Crystal record: Nb3Ru4Ag (I4/mmm)

Nb3Ru4Ag was modelled from Nb3Ru4Cu (I4/mmm; itself a constructed crystal) by replacing Cu by Ag.

Method
Our DFT code relaxed the cell in r2SCAN, with our DFT code's soft PAW datasets, plane waves to 500 eV, Gaussian smearing of 0.1 eV. A copy was also relaxed with the hybrid HSE06 (our DFT code) and PBEsol (our DFT code).

Computing times, on virtual CPUs of a shared AMD EPYC server
Method | k-points | One run
r2SCAN (our DFT code) | 9×9×9 | 56 s on 1 CPU
PBEsol (our DFT code) | 9×9×9 | 34 s on 1 CPU
TM (VASP) | 9×9×9 | not given
r2SCAN+SOC (our DFT code) | 9×9×9 | 69 s on 16 CPUs
HISS (our DFT code) | 7×7×7 | 38 s on 8 CPUs
HSE06 (our DFT code) | 7×7×7 | 36 s on 8 CPUs
One run is the wall time to compute the 8-atom cell from scratch, at fixed geometry with those k-points, plus any analysis of its bands, orbitals and charges, which differs between methods.

The resistivity is only the part that phonons cause in a perfect, ordered crystal, by the Boltzmann equation with harmonic phonons and no thermal expansion. In tests, half of 74 compounds measured 1.1 to 2 times r2SCAN's value, or 1.2 to 2.1 times PBEsol's, in part from their defects. A quarter measured more, carbides often several times as much, and a few about a third less than was computed. The mean over directions is the inverse of the mean conductivity, and is near a polycrystal's value. HSE06 tends to make a metal's bands too wide and its moments too large, so a GGA is often nearer to measurement.

Structure
The crystal is tetragonal (I4/mmm). Its primitive cell in fractional coordinates:
a, b, c = 4.458, 4.458, 7.037 Å; α, β, γ = 108.47°, 71.53°, 90°
Ag 0.5 0.5 0
Nb 0 0 0
Nb 0.2583 0.7417 0.4834
Nb 0.7417 0.2583 0.5166
Ru 0.6314 0.8686 0.7373
Ru 0.3686 0.1314 0.2627
Ru 0.1314 0.3686 0.7373
Ru 0.8686 0.6314 0.2627

Stability
At 0 K, r2SCAN finds no imaginary vibration in a supercell of 216 atoms.

Properties
Property | r2SCAN | HSE06 | PBEsol
Formation energy (eV/atom) | −0.193 | −0.311 | −0.129
Volume per atom (Å³) | 15.63 | 15.43 | 15.33
Resistivity from phonons at 300 K (mean over directions), in μΩ cm | n/a | n/a | 42.4
Bulk modulus (GPa) | n/a | n/a | 246

It has no band gap in r2SCAN, and the states at the Fermi level are mainly Ru d and Nb d. It has none in HISS or HSE06 either.